Relaxed structures from a DFT study of thiophene adsorbed on hydroxylated α-Al2O3(0001), with 15.3 bridging OH per nm²

They can include metastable forms and reference structures, such as a clean host or a free molecule. Learned potentials proposed many of the starting structures, and made any amorphous part.

The free adsorbate (C4H4S), relaxed in r2SCAN+rVV10:
9
C4H4S
C 0.539 -0.825 -0.147
C -0.823 -0.47 -0.306
C -1.071 0.829 0.044
S 0.355 1.615 0.564
C 1.3 0.212 0.32
H 0.941 -1.804 -0.368
H -1.589 -1.145 -0.663
H -2.008 1.362 0.023
H 2.357 0.225 0.532

A slab (Al49C4H25O84S), relaxed in r2SCAN+rVV10 with the first 35 atoms held:
163
Lattice="12.5758 0 0 -6.2879 10.891 0 0 0 28" pbc="T T F"
Al 0.001 0 5
Al 8.085 1.556 5
Al 3.594 3.112 5
Al -0.897 4.668 5
Al 7.187 6.224 5
Al 2.696 7.78 5
Al -1.796 9.335 5
O 11.002 0.59 5.137
O 1.299 1.069 5.137
O 3.871 1.453 5.137
O 6.511 2.146 5.137
O 9.383 2.625 5.137
O -0.621 3.009 5.137
O 2.019 3.702 5.137
O 4.892 4.181 5.137
O 7.464 4.565 5.137
O -2.472 5.258 5.137
O 0.401 5.737 5.137
O 2.972 6.121 5.137
O 5.612 6.814 5.137
O -4.091 7.293 5.137
O -1.519 7.677 5.137
O 1.121 8.369 5.137
O 3.994 8.848 5.137
O 6.565 9.233 5.137
O -3.37 9.925 5.137
O -0.498 10.404 5.137
O 2.074 10.789 5.137
Al 5.391 1.038 6.002
Al 0.899 2.594 6.002
Al 8.984 4.149 6.002
Al 4.492 5.705 6.002
Al 0.001 7.261 6.002
Al -4.49 8.817 6.002
Al 3.594 10.373 6.002
Al 2.696 0.519 6.281
Al 10.78 2.075 6.281
Al 6.289 3.631 6.281
Al 1.797 5.187 6.281
Al -2.694 6.743 6.281
Al 5.391 8.299 6.281
Al 0.899 9.854 6.281
O 4.275 0.065 7.28
O 6.789 0.559 7.278
O 9.598 0.933 7.28
O -0.217 1.621 7.28
O 2.297 2.115 7.276
O 5.107 2.49 7.278
O 7.868 3.177 7.282
O 10.381 3.671 7.278
O 0.614 4.045 7.278
O 3.378 4.734 7.279
O 5.891 5.227 7.279
O 8.699 5.601 7.28
O -1.115 6.289 7.281
O 1.399 6.782 7.279
O 4.208 7.157 7.28
O 6.97 7.845 7.282
O -3.092 8.338 7.279
O -0.283 8.712 7.279
O 2.479 9.401 7.281
O 4.992 9.895 7.279
O -4.775 10.267 7.279
Al 3.594 3.11 8.149
Al 0.002 0 8.151
Al 8.086 1.555 8.151
Al -0.897 4.666 8.152
Al 7.188 6.222 8.152
Al 2.696 7.778 8.151
Al -1.795 9.334 8.151
Al 5.386 1.039 8.611
Al 0.896 2.595 8.611
Al 8.98 4.15 8.612
Al 4.489 5.706 8.611
Al -0.002 7.261 8.612
Al -4.494 8.818 8.612
Al 3.591 10.374 8.612
O 8.361 0.121 9.465
O 11.184 0.477 9.47
O 1.11 0.964 9.462
O 3.868 1.676 9.459
O 6.694 2.033 9.47
O 9.196 2.521 9.468
O -0.625 3.232 9.461
O 2.205 3.594 9.46
O 4.706 4.078 9.467
O 7.462 4.788 9.466
O -2.289 5.145 9.47
O 0.213 5.631 9.466
O 2.971 6.345 9.465
O 5.796 6.701 9.471
O 8.298 7.188 9.468
O -1.521 7.901 9.464
O 1.305 8.257 9.468
O 3.807 8.744 9.468
O 6.564 9.455 9.465
O -3.188 9.812 9.47
O -0.683 10.3 9.465
Al 2.694 0.518 10.391
Al 10.782 2.073 10.386
Al 6.288 3.629 10.388
Al 1.797 5.185 10.385
Al -2.693 6.742 10.386
Al 5.391 8.297 10.386
Al 0.899 9.853 10.385
Al 12.556 0.019 10.722
Al 8.062 1.577 10.723
Al 3.568 3.13 10.717
Al -0.92 4.688 10.724
Al 7.165 6.244 10.724
Al 2.673 7.799 10.723
Al -1.819 9.357 10.722
O 6.943 0.442 11.617
O 9.604 1.1 11.571
O -0.422 1.541 11.63
O 2.438 2.001 11.587
H 0.337 2.15 11.645
O 5.111 2.655 11.564
O 7.663 3.098 11.631
O -2.041 3.554 11.614
H 8.416 3.712 11.649
O 0.624 4.209 11.554
O 3.17 4.652 11.631
O 6.043 5.11 11.617
H 3.922 5.268 11.65
O 8.706 5.767 11.569
O -1.321 6.21 11.629
O 1.545 6.667 11.606
O 4.214 7.322 11.57
O 6.765 7.766 11.632
O -2.939 8.222 11.615
O -0.276 8.88 11.568
O 2.273 9.32 11.63
O 5.145 9.776 11.616
O -4.772 10.442 11.579
O -2.219 10.876 11.625
H 4.814 0.61 11.651
H -0.563 6.819 11.65
H 7.517 8.382 11.656
H 3.028 9.934 11.65
H 7.363 0.144 12.428
H 2.796 1.75 12.444
H -1.634 3.267 12.435
H 6.457 4.812 12.431
H 1.924 6.374 12.437
H -2.526 7.923 12.428
H 5.567 9.477 12.425
H 9.764 1.379 12.472
H 5.25 2.916 12.473
H 0.816 4.38 12.475
H 8.873 6.032 12.473
H 4.376 7.598 12.472
H -0.11 9.149 12.471
H -4.62 10.777 12.466
H 4.692 1.394 14.591
H -3.44 10.422 14.578
C 2.634 0.588 14.666
C 3.633 1.597 14.674
H 0.426 0.579 14.756
C 1.369 1.103 14.756
C 3.106 2.856 14.775
H 3.62 3.804 14.776
S 1.398 2.81 14.855

A slab (Al49C4H25O84S), relaxed in r2SCAN+rVV10 with the first 35 atoms held:
163
Lattice="12.5758 0 0 -6.2879 10.891 0 0 0 28" pbc="T T F"
Al 0.001 0 5
Al 8.085 1.556 5
Al 3.594 3.112 5
Al -0.897 4.668 5
Al 7.187 6.224 5
Al 2.696 7.78 5
Al -1.796 9.335 5
O 11.002 0.59 5.137
O 1.299 1.069 5.137
O 3.871 1.453 5.137
O 6.511 2.146 5.137
O 9.383 2.625 5.137
O -0.621 3.009 5.137
O 2.019 3.702 5.137
O 4.892 4.181 5.137
O 7.464 4.565 5.137
O -2.472 5.258 5.137
O 0.401 5.737 5.137
O 2.972 6.121 5.137
O 5.612 6.814 5.137
O -4.091 7.293 5.137
O -1.519 7.677 5.137
O 1.121 8.369 5.137
O 3.994 8.848 5.137
O 6.565 9.233 5.137
O -3.37 9.925 5.137
O -0.498 10.404 5.137
O 2.074 10.789 5.137
Al 5.391 1.038 6.002
Al 0.899 2.594 6.002
Al 8.984 4.149 6.002
Al 4.492 5.705 6.002
Al 0.001 7.261 6.002
Al -4.49 8.817 6.002
Al 3.594 10.373 6.002
Al 2.694 0.52 6.281
Al 10.781 2.075 6.281
Al 6.289 3.631 6.281
Al 1.797 5.187 6.281
Al -2.694 6.742 6.28
Al 5.39 8.299 6.281
Al 0.899 9.854 6.28
O 4.275 0.067 7.279
O 6.79 0.559 7.277
O 9.6 0.932 7.279
O -0.217 1.623 7.281
O 2.297 2.117 7.277
O 5.108 2.49 7.279
O 7.87 3.175 7.282
O 10.382 3.672 7.278
O 0.614 4.047 7.278
O 3.378 4.733 7.281
O 5.891 5.226 7.277
O 8.699 5.6 7.279
O -1.116 6.29 7.282
O 1.398 6.783 7.278
O 4.208 7.156 7.279
O 6.969 7.844 7.279
O -3.094 8.339 7.279
O -0.285 8.712 7.279
O 2.48 9.4 7.28
O 4.995 9.893 7.28
O -4.776 10.268 7.28
Al 7.186 6.223 8.146
Al -1.798 9.338 8.146
Al 0.002 0.003 8.159
Al 8.089 1.551 8.151
Al 3.594 3.11 8.154
Al -0.896 4.667 8.153
Al 2.696 7.777 8.15
Al 5.388 1.04 8.609
Al 0.897 2.598 8.614
Al 8.982 4.144 8.611
Al 4.486 5.703 8.611
Al -0.006 7.265 8.612
Al -4.493 8.821 8.609
Al 3.598 10.371 8.614
O 8.365 0.117 9.464
O 11.194 0.467 9.472
O 1.111 0.965 9.462
O 3.873 1.686 9.458
O 6.7 2.027 9.468
O 9.203 2.516 9.467
O -0.622 3.239 9.463
O 2.204 3.599 9.465
O 4.709 4.077 9.468
O 7.461 4.779 9.463
O -2.295 5.147 9.469
O 0.208 5.638 9.468
O 2.969 6.345 9.464
O 5.793 6.693 9.469
O 8.288 7.187 9.466
O -1.531 7.906 9.465
O 1.304 8.258 9.467
O 3.811 8.742 9.469
O 6.57 9.443 9.472
O -3.19 9.824 9.469
O -0.678 10.299 9.458
Al 2.698 0.55 10.394
Al 10.796 2.067 10.385
Al 6.29 3.611 10.386
Al 1.793 5.189 10.389
Al -2.707 6.745 10.377
Al 5.395 8.29 10.387
Al 0.903 9.851 10.388
Al 0.009 0.005 10.74
Al 8.075 1.569 10.723
Al 3.577 3.144 10.731
Al -0.93 4.701 10.727
Al 7.15 6.204 10.713
Al 2.675 7.8 10.721
Al -1.808 9.374 10.706
O 4.087 0.002 11.61
O 6.945 0.439 11.608
H 4.835 0.621 11.639
O 9.615 1.09 11.568
O -0.417 1.54 11.615
O 2.428 2.036 11.577
H 0.35 2.137 11.648
O 5.116 2.644 11.564
O 7.67 3.088 11.63
O -2.042 3.554 11.616
O 0.611 4.231 11.572
O 3.171 4.665 11.631
O 6.037 5.082 11.615
O 8.702 5.784 11.571
O -1.345 6.235 11.62
O 1.547 6.675 11.61
H -0.595 6.854 11.648
O 4.216 7.321 11.571
O 6.748 7.711 11.648
O -3.005 8.28 11.593
O -0.286 8.874 11.56
O 2.275 9.319 11.63
O 5.171 9.762 11.621
O -4.739 10.563 11.639
H 8.428 3.698 11.653
H 3.917 5.287 11.653
H 7.586 8.191 11.662
H 3.021 9.941 11.651
H -4.31 9.742 11.898
H 7.331 0.147 12.437
H 2.663 1.672 12.432
H -1.626 3.256 12.428
H 6.449 4.789 12.431
H 1.941 6.388 12.437
H -2.657 8.007 12.45
H 5.577 9.493 12.449
H 9.787 1.348 12.473
H 5.28 2.892 12.473
H 0.789 4.479 12.479
H 8.866 6.06 12.474
H 4.369 7.603 12.472
H -0.138 9.1 12.479
H -5.35 9.286 14.475
H 7.553 6.681 14.636
C -4.393 8.8 14.61
H -3.052 10.55 14.609
C -4.212 7.395 14.689
C -3.217 9.488 14.693
C -2.897 7.04 14.824
H -2.467 6.054 14.902
S -1.885 8.425 14.867

A slab (Al49C4H25O84S), relaxed in r2SCAN+rVV10 with the first 35 atoms held:
163
Lattice="12.5758 0 0 -6.2879 10.891 0 0 0 28" pbc="T T F"
Al 0.001 0 5
Al 8.085 1.556 5
Al 3.594 3.112 5
Al -0.897 4.668 5
Al 7.187 6.224 5
Al 2.696 7.78 5
Al -1.796 9.335 5
O 11.002 0.59 5.137
O 1.299 1.069 5.137
O 3.871 1.453 5.137
O 6.511 2.146 5.137
O 9.383 2.625 5.137
O -0.621 3.009 5.137
O 2.019 3.702 5.137
O 4.892 4.181 5.137
O 7.464 4.565 5.137
O -2.472 5.258 5.137
O 0.401 5.737 5.137
O 2.972 6.121 5.137
O 5.612 6.814 5.137
O -4.091 7.293 5.137
O -1.519 7.677 5.137
O 1.121 8.369 5.137
O 3.994 8.848 5.137
O 6.565 9.233 5.137
O -3.37 9.925 5.137
O -0.498 10.404 5.137
O 2.074 10.789 5.137
Al 5.391 1.038 6.002
Al 0.899 2.594 6.002
Al 8.984 4.149 6.002
Al 4.492 5.705 6.002
Al 0.001 7.261 6.002
Al -4.49 8.817 6.002
Al 3.594 10.373 6.002
Al 2.694 0.52 6.281
Al 10.781 2.075 6.281
Al 6.289 3.63 6.281
Al 1.797 5.187 6.281
Al -2.694 6.742 6.28
Al 5.39 8.299 6.281
Al 0.899 9.854 6.281
O 4.275 0.067 7.279
O 6.79 0.558 7.277
O 9.6 0.931 7.279
O -0.217 1.623 7.281
O 2.297 2.116 7.277
O 5.108 2.489 7.278
O 7.87 3.175 7.282
O 10.382 3.671 7.278
O 0.615 4.047 7.278
O 3.378 4.733 7.281
O 5.891 5.226 7.277
O 8.699 5.6 7.279
O -1.116 6.29 7.282
O 1.398 6.783 7.279
O 4.208 7.156 7.279
O 6.969 7.844 7.279
O -3.094 8.339 7.279
O -0.285 8.712 7.279
O 2.48 9.399 7.281
O 4.995 9.893 7.28
O -4.776 10.267 7.28
Al 7.186 6.222 8.146
Al -1.798 9.338 8.146
Al 0.001 0.002 8.159
Al 8.089 1.55 8.151
Al 3.594 3.11 8.154
Al -0.896 4.667 8.152
Al 2.696 7.777 8.151
Al 5.389 1.04 8.609
Al 0.897 2.598 8.614
Al 8.982 4.143 8.61
Al 4.486 5.703 8.61
Al -0.006 7.264 8.612
Al -4.494 8.82 8.609
Al 3.598 10.371 8.614
O 8.365 0.117 9.464
O 11.195 0.467 9.471
O 1.111 0.965 9.462
O 3.872 1.685 9.457
O 6.7 2.027 9.467
O 9.203 2.515 9.467
O -0.622 3.239 9.463
O 2.204 3.598 9.465
O 4.709 4.076 9.468
O 7.461 4.778 9.463
O -2.294 5.147 9.467
O 0.208 5.638 9.468
O 2.969 6.345 9.463
O 5.793 6.693 9.469
O 8.288 7.186 9.466
O -1.531 7.905 9.466
O 1.303 8.258 9.469
O 3.811 8.742 9.47
O 6.57 9.442 9.473
O -3.191 9.823 9.469
O -0.678 10.299 9.457
Al 2.698 0.55 10.393
Al 10.796 2.067 10.385
Al 6.29 3.61 10.386
Al 1.793 5.189 10.388
Al -2.707 6.744 10.376
Al 5.395 8.29 10.388
Al 0.902 9.851 10.389
Al 0.009 0.004 10.739
Al 8.075 1.568 10.723
Al 3.577 3.144 10.731
Al -0.929 4.7 10.727
Al 7.15 6.202 10.713
Al 2.675 7.8 10.721
Al -1.809 9.373 10.706
O 4.085 0.001 11.609
O 6.945 0.439 11.609
H 4.834 0.62 11.639
O 9.616 1.09 11.567
O -0.416 1.539 11.615
O 2.429 2.034 11.578
H 0.35 2.137 11.647
O 5.116 2.642 11.563
O 7.67 3.088 11.63
O -2.042 3.555 11.614
O 0.612 4.23 11.571
O 3.171 4.665 11.63
O 6.034 5.081 11.611
O 8.703 5.781 11.567
O -1.345 6.235 11.619
O 1.547 6.673 11.611
H -0.596 6.855 11.648
O 4.215 7.32 11.571
O 6.746 7.707 11.65
O -3.007 8.278 11.593
O -0.288 8.877 11.566
O 2.275 9.319 11.63
O 5.173 9.762 11.622
H 3.021 9.942 11.649
O -4.739 10.56 11.64
H 8.427 3.698 11.651
H 3.918 5.286 11.652
H 7.586 8.182 11.674
H -4.312 9.731 11.875
H 7.33 0.15 12.439
H 2.676 1.67 12.43
H -1.63 3.259 12.43
H 6.437 4.796 12.435
H 1.947 6.384 12.434
H -2.662 8.001 12.45
H 9.789 1.344 12.473
H 5.282 2.882 12.473
H 0.793 4.474 12.477
H 8.88 6.037 12.474
H 4.369 7.604 12.472
H -0.16 9.14 12.477
H 5.579 9.501 12.451
H -3.848 10.43 14.519
H 7.065 8.389 14.557
C -4.439 8.311 14.665
C -3.6 9.389 14.656
H 8.35 6.111 14.827
C -3.744 7.079 14.79
S -1.965 8.906 14.809
C -2.388 7.247 14.873
H -1.622 6.493 14.958

A slab (Al49C4H25O84S), relaxed in r2SCAN+rVV10 with the first 35 atoms held:
163
Lattice="12.5758 0 0 -6.2879 10.891 0 0 0 28" pbc="T T F"
Al 0.001 0 5
Al 8.085 1.556 5
Al 3.594 3.112 5
Al -0.897 4.668 5
Al 7.187 6.224 5
Al 2.696 7.78 5
Al -1.796 9.335 5
O 11.002 0.59 5.137
O 1.299 1.069 5.137
O 3.871 1.453 5.137
O 6.511 2.146 5.137
O 9.383 2.625 5.137
O -0.621 3.009 5.137
O 2.019 3.702 5.137
O 4.892 4.181 5.137
O 7.464 4.565 5.137
O -2.472 5.258 5.137
O 0.401 5.737 5.137
O 2.972 6.121 5.137
O 5.612 6.814 5.137
O -4.091 7.293 5.137
O -1.519 7.677 5.137
O 1.121 8.369 5.137
O 3.994 8.848 5.137
O 6.565 9.233 5.137
O -3.37 9.925 5.137
O -0.498 10.404 5.137
O 2.074 10.789 5.137
Al 5.391 1.038 6.002
Al 0.899 2.594 6.002
Al 8.984 4.149 6.002
Al 4.492 5.705 6.002
Al 0.001 7.261 6.002
Al -4.49 8.817 6.002
Al 3.594 10.373 6.002
Al 2.696 0.519 6.281
Al 10.78 2.075 6.281
Al 6.289 3.631 6.281
Al 1.797 5.187 6.281
Al -2.694 6.743 6.281
Al 5.39 8.298 6.281
Al 0.899 9.854 6.28
O 4.275 0.066 7.281
O 6.789 0.559 7.278
O 9.598 0.933 7.279
O -0.216 1.621 7.282
O 2.297 2.115 7.279
O 5.106 2.489 7.279
O 7.869 3.177 7.281
O 10.382 3.671 7.279
O 0.615 4.045 7.279
O 3.377 4.732 7.28
O 5.89 5.226 7.277
O 8.7 5.601 7.279
O -1.115 6.289 7.281
O 1.398 6.783 7.278
O 4.208 7.156 7.278
O 6.971 7.845 7.28
O -3.092 8.338 7.279
O -0.284 8.713 7.279
O 2.478 9.401 7.279
O 4.992 9.895 7.278
O -4.775 10.268 7.28
Al 8.086 1.555 8.151
Al 3.594 3.111 8.151
Al -0.896 4.667 8.151
Al 7.187 6.222 8.15
Al 2.696 7.778 8.15
Al -1.795 9.334 8.15
Al -6.287 10.889 8.152
Al 5.387 1.039 8.611
Al 0.896 2.594 8.612
Al 8.98 4.151 8.611
Al 4.488 5.706 8.612
Al -0.002 7.262 8.611
Al -4.495 8.817 8.612
Al 3.59 10.373 8.611
O 8.361 0.122 9.464
O 11.184 0.478 9.471
O 1.111 0.964 9.468
O 3.868 1.676 9.464
O 6.694 2.034 9.468
O 9.197 2.522 9.467
O -0.622 3.232 9.466
O 2.202 3.589 9.47
O 4.705 4.075 9.465
O 7.462 4.788 9.463
O -2.288 5.146 9.469
O 0.214 5.633 9.467
O 2.967 6.343 9.458
O 5.798 6.702 9.463
O 8.3 7.188 9.467
O -1.52 7.9 9.465
O 1.302 8.258 9.468
O 3.804 8.744 9.461
O 6.562 9.455 9.465
O -3.188 9.813 9.469
O -0.685 10.301 9.467
Al 2.695 0.517 10.386
Al 10.781 2.073 10.387
Al 6.289 3.631 10.388
Al 1.799 5.186 10.39
Al -2.694 6.741 10.386
Al 5.386 8.293 10.386
Al 0.9 9.853 10.385
Al 12.552 0.017 10.726
Al 8.062 1.578 10.721
Al 3.571 3.132 10.723
Al -0.92 4.688 10.721
Al 7.164 6.245 10.721
Al 2.673 7.798 10.721
Al -1.819 9.355 10.721
O 6.939 0.443 11.613
H 4.821 0.602 11.648
O 9.601 1.103 11.575
O -0.422 1.54 11.632
O 2.448 1.997 11.613
O 5.112 2.654 11.569
O 7.66 3.098 11.629
O -2.042 3.554 11.614
O 0.619 4.212 11.574
O 3.17 4.651 11.629
O 6.034 5.113 11.598
O 8.706 5.765 11.567
O -1.319 6.21 11.631
O 1.552 6.664 11.611
O 4.215 7.322 11.551
O 6.765 7.765 11.629
O -2.941 8.221 11.613
H 7.516 8.383 11.645
O -0.279 8.882 11.574
O 2.271 9.322 11.628
O 5.135 9.777 11.607
H 3.031 9.93 11.648
O -4.769 10.433 11.57
O -2.219 10.876 11.63
H 0.331 2.154 11.653
H 8.408 3.718 11.652
H 3.919 5.271 11.657
H -0.565 6.823 11.651
H 7.353 0.155 12.43
H 2.857 1.706 12.432
H -1.629 3.267 12.432
H 6.393 4.849 12.448
H 1.972 6.408 12.438
H -2.532 7.929 12.431
H 5.504 9.468 12.437
H 9.756 1.401 12.471
H 5.284 2.918 12.473
H 0.781 4.511 12.468
H 8.874 6.024 12.472
H 4.37 7.569 12.466
H -0.129 9.183 12.47
H -4.604 10.705 12.473
H 3.784 9.462 14.517
H 1.704 7.862 14.556
C 3.85 8.39 14.641
C 2.726 7.525 14.661
H 2.442 5.341 14.836
C 3.079 6.21 14.798
C 5.035 7.712 14.764
H 6.039 8.105 14.76
S 4.777 6.027 14.898
